Relaxed structures: P63/mmc Mg(10-10) on Fm-3m RbI(100)

10 cells of Mg(10-10) on 6 of RbI(100), with [0001] along [011]; the film is strained by −1.2% and −1.2% in the plane and +0.8% along its normal. The learned potential PET-MAD placed the film on the substrate, for up to three pairs of terminations. DFT then relaxed up to 6 Å on each side of the interface, with the rest of the substrate held and the rest of the film rigid, and the same atoms of each slab alone.

The interface (I30Mg100Rb30), relaxed in r2SCAN+rVV10:
160
Lattice="10.3452 0 0 0 15.5178 0 0 0 43.2" pbc="T T F"
Rb 0.001 0.005 6.828
Rb 5.174 0.005 6.828
I 2.586 2.59 6.803
I 7.758 2.59 6.803
Rb 0.001 5.177 6.828
Rb 5.174 5.177 6.828
I 2.586 7.763 6.803
I 7.758 7.763 6.803
Rb 0.001 10.35 6.828
Rb 5.174 10.35 6.828
I 2.586 12.936 6.803
I 7.758 12.936 6.803
I 5.168 0.002 10.473
I 10.34 0.002 10.473
Rb 2.597 2.596 10.466
Rb 7.77 2.596 10.466
I 5.168 5.175 10.473
I 10.34 5.175 10.473
Rb 2.597 7.769 10.466
Rb 7.77 7.769 10.466
I 5.168 10.347 10.473
I 10.34 10.347 10.473
Rb 2.597 12.942 10.466
Rb 7.77 12.942 10.466
Rb 0 0 14.131
Rb 5.173 0 14.131
I 2.586 2.586 14.131
I 7.759 2.586 14.131
Rb 0 5.173 14.131
Rb 5.173 5.173 14.131
I 2.586 7.759 14.131
I 7.759 7.759 14.131
Rb 0 10.345 14.131
Rb 5.173 10.345 14.131
I 2.586 12.931 14.131
I 7.759 12.931 14.131
Rb 2.614 2.574 17.739
Rb 7.787 2.575 17.739
I 0.028 5.164 17.816
I 5.2 5.164 17.815
Rb 2.614 7.75 17.761
Rb 7.786 7.749 17.761
I 0.028 10.333 17.783
I 5.2 10.333 17.784
Rb 2.614 12.917 17.756
Rb 7.786 12.917 17.756
I 0.028 15.503 17.817
I 5.2 15.503 17.817
I 2.639 2.578 21.333
I 7.81 2.577 21.333
I 2.638 7.793 21.4
I 7.811 7.795 21.399
Rb 0.053 10.332 21.447
Rb 5.224 10.334 21.45
I 2.638 12.871 21.386
I 7.812 12.87 21.386
Rb 0.051 5.177 21.515
Rb 5.225 5.178 21.514
Rb 0.052 15.492 21.52
Rb 5.224 15.49 21.52
Mg 2.645 2.629 24.392
Mg 7.817 2.629 24.392
Mg 2.645 11.959 24.437
Mg 7.817 11.959 24.437
Mg 2.645 8.82 24.456
Mg 7.817 8.82 24.455
Mg 2.645 5.721 24.694
Mg 7.817 5.721 24.694
Mg 2.645 15.056 24.708
Mg 7.817 15.057 24.708
Mg 0.059 1.097 25.41
Mg 5.231 1.097 25.41
Mg 0.059 4.165 25.41
Mg 5.231 4.165 25.41
Mg 0.059 7.298 25.402
Mg 5.231 7.299 25.402
Mg 0.059 10.39 25.379
Mg 5.231 10.39 25.379
Mg 0.059 13.478 25.402
Mg 5.231 13.478 25.402
Mg 2.645 1.107 27.332
Mg 7.818 1.107 27.332
Mg 2.645 4.158 27.333
Mg 7.818 4.158 27.333
Mg 2.645 7.312 27.301
Mg 7.818 7.312 27.301
Mg 2.645 10.391 27.291
Mg 7.818 10.391 27.291
Mg 2.645 13.464 27.304
Mg 7.818 13.464 27.304
Mg 0.059 2.631 28.238
Mg 5.231 2.631 28.238
Mg 0.059 5.741 28.203
Mg 5.231 5.741 28.203
Mg 0.059 8.844 28.219
Mg 5.231 8.844 28.219
Mg 0.059 11.934 28.221
Mg 5.231 11.934 28.221
Mg 0.059 15.039 28.201
Mg 5.231 15.039 28.201
Mg 2.644 2.632 30.089
Mg 7.817 2.632 30.089
Mg 2.644 5.735 30.089
Mg 7.817 5.735 30.089
Mg 2.644 8.839 30.089
Mg 7.817 8.839 30.089
Mg 2.644 11.942 30.089
Mg 7.817 11.942 30.089
Mg 2.644 15.046 30.089
Mg 7.817 15.046 30.089
Mg 0.058 1.079 31.02
Mg 5.23 1.079 31.02
Mg 0.058 4.182 31.02
Mg 5.23 4.182 31.02
Mg 0.058 7.286 31.02
Mg 5.23 7.286 31.02
Mg 0.058 10.389 31.02
Mg 5.23 10.389 31.02
Mg 0.058 13.493 31.02
Mg 5.23 13.493 31.02
Mg 2.648 1.079 32.859
Mg 7.82 1.079 32.859
Mg 2.648 4.183 32.859
Mg 7.82 4.183 32.859
Mg 2.648 7.287 32.859
Mg 7.82 7.287 32.859
Mg 2.648 10.39 32.859
Mg 7.82 10.39 32.859
Mg 2.648 13.494 32.859
Mg 7.82 13.494 32.859
Mg 0.06 2.631 33.749
Mg 5.233 2.631 33.749
Mg 0.06 5.734 33.749
Mg 5.233 5.734 33.749
Mg 0.06 8.838 33.749
Mg 5.233 8.838 33.749
Mg 0.06 11.942 33.749
Mg 5.233 11.942 33.749
Mg 0.06 15.045 33.749
Mg 5.233 15.045 33.749
Mg 2.649 2.627 35.654
Mg 7.821 2.627 35.654
Mg 2.649 5.731 35.654
Mg 7.821 5.731 35.654
Mg 2.649 8.834 35.654
Mg 7.821 8.834 35.654
Mg 2.649 11.938 35.654
Mg 7.821 11.938 35.654
Mg 2.649 15.041 35.654
Mg 7.821 15.041 35.654
Mg 0.063 1.076 36.462
Mg 5.236 1.076 36.462
Mg 0.063 4.18 36.462
Mg 5.236 4.18 36.462
Mg 0.063 7.283 36.462
Mg 5.236 7.283 36.462
Mg 0.063 10.387 36.462
Mg 5.236 10.387 36.462
Mg 0.063 13.49 36.462
Mg 5.236 13.49 36.462

The strained slab of P63/mmc Mg(10-10) alone (Mg100), relaxed in r2SCAN+rVV10:
100
Lattice="10.3452 0 0 0 15.5178 0 0 0 25.6" pbc="T T F"
Mg 2.655 2.631 6.841
Mg 7.828 2.631 6.841
Mg 2.655 5.734 6.841
Mg 7.828 5.734 6.841
Mg 2.655 8.838 6.841
Mg 7.828 8.838 6.841
Mg 2.655 11.941 6.841
Mg 7.828 11.941 6.841
Mg 2.655 15.045 6.841
Mg 7.828 15.045 6.841
Mg 0.069 1.079 7.63
Mg 5.241 1.079 7.63
Mg 0.069 4.182 7.63
Mg 5.241 4.182 7.63
Mg 0.069 7.286 7.63
Mg 5.241 7.286 7.63
Mg 0.069 10.389 7.63
Mg 5.241 10.389 7.63
Mg 0.069 13.493 7.63
Mg 5.241 13.493 7.63
Mg 2.653 1.08 9.576
Mg 7.826 1.08 9.576
Mg 2.653 4.183 9.576
Mg 7.826 4.183 9.576
Mg 2.653 7.287 9.576
Mg 7.826 7.287 9.576
Mg 2.653 10.39 9.576
Mg 7.826 10.39 9.576
Mg 2.653 13.494 9.576
Mg 7.826 13.494 9.576
Mg 0.066 2.631 10.459
Mg 5.239 2.631 10.459
Mg 0.066 5.735 10.459
Mg 5.239 5.735 10.459
Mg 0.066 8.838 10.459
Mg 5.239 8.838 10.459
Mg 0.066 11.942 10.459
Mg 5.239 11.942 10.459
Mg 0.066 15.045 10.459
Mg 5.239 15.045 10.459
Mg 2.651 2.632 12.334
Mg 7.823 2.632 12.334
Mg 2.651 5.735 12.334
Mg 7.823 5.735 12.334
Mg 2.651 8.839 12.334
Mg 7.823 8.839 12.334
Mg 2.651 11.943 12.334
Mg 7.823 11.943 12.334
Mg 2.651 15.046 12.334
Mg 7.823 15.046 12.334
Mg 0.064 1.079 13.265
Mg 5.237 1.079 13.265
Mg 0.064 4.183 13.265
Mg 5.237 4.183 13.265
Mg 0.064 7.286 13.265
Mg 5.237 7.286 13.265
Mg 0.064 10.39 13.265
Mg 5.237 10.39 13.265
Mg 0.064 13.493 13.265
Mg 5.237 13.493 13.265
Mg 2.654 1.08 15.104
Mg 7.827 1.08 15.104
Mg 2.654 4.183 15.104
Mg 7.827 4.183 15.104
Mg 2.654 7.287 15.104
Mg 7.827 7.287 15.104
Mg 2.654 10.39 15.104
Mg 7.827 10.39 15.104
Mg 2.654 13.494 15.104
Mg 7.827 13.494 15.104
Mg 0.067 2.631 15.994
Mg 5.239 2.631 15.994
Mg 0.067 5.735 15.994
Mg 5.239 5.735 15.994
Mg 0.067 8.838 15.994
Mg 5.239 8.838 15.994
Mg 0.067 11.942 15.994
Mg 5.239 11.942 15.994
Mg 0.067 15.045 15.994
Mg 5.239 15.045 15.994
Mg 2.655 2.627 17.899
Mg 7.828 2.627 17.899
Mg 2.655 5.731 17.899
Mg 7.828 5.731 17.899
Mg 2.655 8.834 17.899
Mg 7.828 8.834 17.899
Mg 2.655 11.938 17.899
Mg 7.828 11.938 17.899
Mg 2.655 15.041 17.899
Mg 7.828 15.041 17.899
Mg 0.07 1.076 18.706
Mg 5.242 1.076 18.706
Mg 0.07 4.18 18.706
Mg 5.242 4.18 18.706
Mg 0.07 7.284 18.706
Mg 5.242 7.284 18.706
Mg 0.07 10.387 18.706
Mg 5.242 10.387 18.706
Mg 0.07 13.491 18.706
Mg 5.242 13.491 18.706
